Relaxed structures from a DFT study of the aqueous cleavage of the Si-N bond of Si(NH2)2F-NH2 (a cluster model of silicon nitride) by F⁻; 3 further explicit waters

They can include metastable forms and fragments. Learned potentials proposed many of the starting structures.

The reactants' complex (2 F, 12 H, 3 N, 3 O and 1 Si atoms, charge -1, singlet), relaxed in B3LYP-D4 in a continuum of water:
21
pbc="F F F"
N -1.463 1.301 -0.021
Si -1.595 -0.4 0.081
N -0.919 -1.134 -1.306
F -3.182 -0.794 0.158
N -0.822 -0.973 1.494
F 2.817 0.71 -0.145
O 0.986 2.002 -1.506
O 1.943 -1.665 -0.829
O 1.478 0.766 2.11
H -1.236 1.809 0.834
H -2.167 1.816 -0.549
H -1.244 -2.062 -1.578
H -0.803 -0.554 -2.137
H -0.305 -1.85 1.427
H -1.331 -0.941 2.378
H 0.158 1.766 -1.034
H 1.698 1.524 -1.003
H 0.985 -1.507 -0.978
H 2.3 -0.773 -0.573
H 0.699 0.202 1.914
H 2.003 0.757 1.265

The products' complex (2 F, 12 H, 3 N, 3 O and 1 Si atoms, charge -1, singlet), relaxed in B3LYP-D4 in a continuum of water:
21
pbc="F F F"
N 2.405 -0.848 -1.52
Si 0.918 -0.714 -0.638
N 0.119 -2.026 0.227
F 1.809 -0.315 0.812
N 0.337 2.519 1.545
F 0.019 -1.122 -2.074
O -2.528 0.929 -0.835
O 0.126 0.779 -0.607
O -2.343 -1.068 1.203
H -1.53 0.868 -0.835
H 2.436 -1.284 -2.435
H -0.207 -2.803 -0.346
H 0.616 -2.394 1.037
H 0.105 2.036 2.416
H -0.314 3.304 1.464
H -1.46 -1.413 0.891
H -2.805 0.538 -1.677
H -2.554 -0.376 0.543
H 1.267 2.925 1.679
H 3.298 -0.894 -1.04
H 0.286 1.36 0.189

An intermediate (2 F, 12 H, 3 N, 3 O and 1 Si atoms, charge -1, singlet), relaxed in B3LYP-D4 in a continuum of water:
21
pbc="F F F"
N 0.432 -0.936 -0.4
Si -1.234 -0.488 0.703
N -1.268 -2.141 1.193
F -2.631 -0.127 1.626
N -1.942 0.146 -0.773
F 1.591 1.645 0.068
O -0.474 2.547 -1.352
O -0.311 0.605 1.572
O 3.934 0.583 0.335
H 1.093 -1.502 0.139
H 0.245 -1.45 -1.265
H -2.946 0.313 -0.736
H -0.698 -2.874 0.785
H 0.935 -0.071 -0.641
H -1.065 1.773 -1.171
H -2.071 -2.514 1.69
H 3.037 1.005 0.212
H 0.455 1.006 1.091
H -1.724 -0.32 -1.653
H 0.35 2.305 -0.862
H 4.292 0.497 -0.56

An intermediate (2 F, 12 H, 3 N, 3 O and 1 Si atoms, charge -1, singlet), relaxed in B3LYP-D4 in a continuum of water:
21
pbc="F F F"
N 1.911 1.642 0.476
Si 0.557 0.608 0.233
N -0.268 -0.323 1.466
F 1.594 -0.734 -0.124
N -0.634 2.18 0.711
F -1.09 -1.568 -2.33
O 1.065 -2.909 -1.771
O -2.263 -1.834 0.029
O -0.181 0.635 -1.261
H 1.867 2.58 0.862
H 2.858 1.276 0.46
H -0.756 0.16 2.218
H 0.261 -1.099 1.861
H -0.51 2.948 0.046
H -0.474 2.568 1.646
H 1.423 -2.256 -1.141
H 0.215 -2.469 -2.05
H -1.62 -1.31 0.568
H -1.622 1.917 0.661
H -1.882 -1.783 -0.885
H -0.452 -0.229 -1.676

An intermediate (2 F, 12 H, 3 N, 3 O and 1 Si atoms, charge -1, singlet), relaxed in B3LYP-D4 in a continuum of water:
21
pbc="F F F"
N 0.844 0.239 1.021
Si -0.717 0.414 0.235
N -1.859 -0.91 0.425
F -1.361 1.273 1.576
N -1.027 1.723 -0.847
F 1.743 0.42 -2.573
O -0.55 -3.009 1.725
O 2.622 1.88 -0.492
O -0.016 -0.547 -1.297
H 0.845 0.384 2.03
H 1.39 -0.594 0.807
H -2.184 -1.359 -0.431
H -2.67 -0.696 1.005
H -0.609 1.775 -1.77
H -1.193 2.649 -0.463
H -1.012 -2.244 1.273
H 0.315 -2.651 1.974
H 2.396 1.422 -1.336
H 2.025 1.414 0.148
H 0.803 -0.109 -1.885
H 0.213 -1.473 -1.124

An intermediate (2 F, 12 H, 3 N, 3 O and 1 Si atoms, charge -1, singlet), relaxed in B3LYP-D4 in a continuum of water:
21
pbc="F F F"
N -1.44 -0.259 -0.699
Si -0.733 -0.184 1.005
N 0.77 -1.093 0.473
F -2.07 0.823 1.539
N 0.123 1.584 0.495
F 0.038 0.16 2.539
O 0.252 0.556 -2.667
O -1.53 -1.62 1.648
O 2.571 0.175 -1.033
H -1.691 -1.222 -0.935
H -2.316 0.263 -0.764
H 1.246 -1.511 1.274
H 0.527 -1.874 -0.139
H 1.105 1.617 0.774
H -0.35 2.359 0.964
H 1.127 0.45 -2.24
H -0.401 0.24 -1.949
H -2.409 -1.401 1.982
H 0.09 1.768 -0.51
H 3.188 -0.506 -1.337
H 1.901 -0.324 -0.419

An intermediate (2 F, 12 H, 3 N, 3 O and 1 Si atoms, charge -1, singlet), relaxed in B3LYP-D4 in a continuum of water:
21
pbc="F F F"
N -0.875 -1.397 -0.139
Si 0.236 -0.086 -1.219
N -0.875 1.24 -0.58
F 1.12 -1.534 -1.653
N 1.416 0.173 0.166
F -0.913 -0.491 -2.483
O 0.674 -0.812 2.508
O 1.159 0.904 -2.35
O -1.465 1.045 2.073
H 2.346 -0.17 -0.079
H -0.528 -1.531 0.813
H -0.431 2.155 -0.677
H -1.264 1.125 1.078
H -0.877 -2.314 -0.591
H 1.534 1.168 0.365
H -1.736 1.305 -1.126
H 1.366 -0.635 3.161
H 0.707 0.96 -3.202
H 1.031 -0.431 1.606
H -0.776 0.424 2.388
H -1.849 -1.097 -0.06
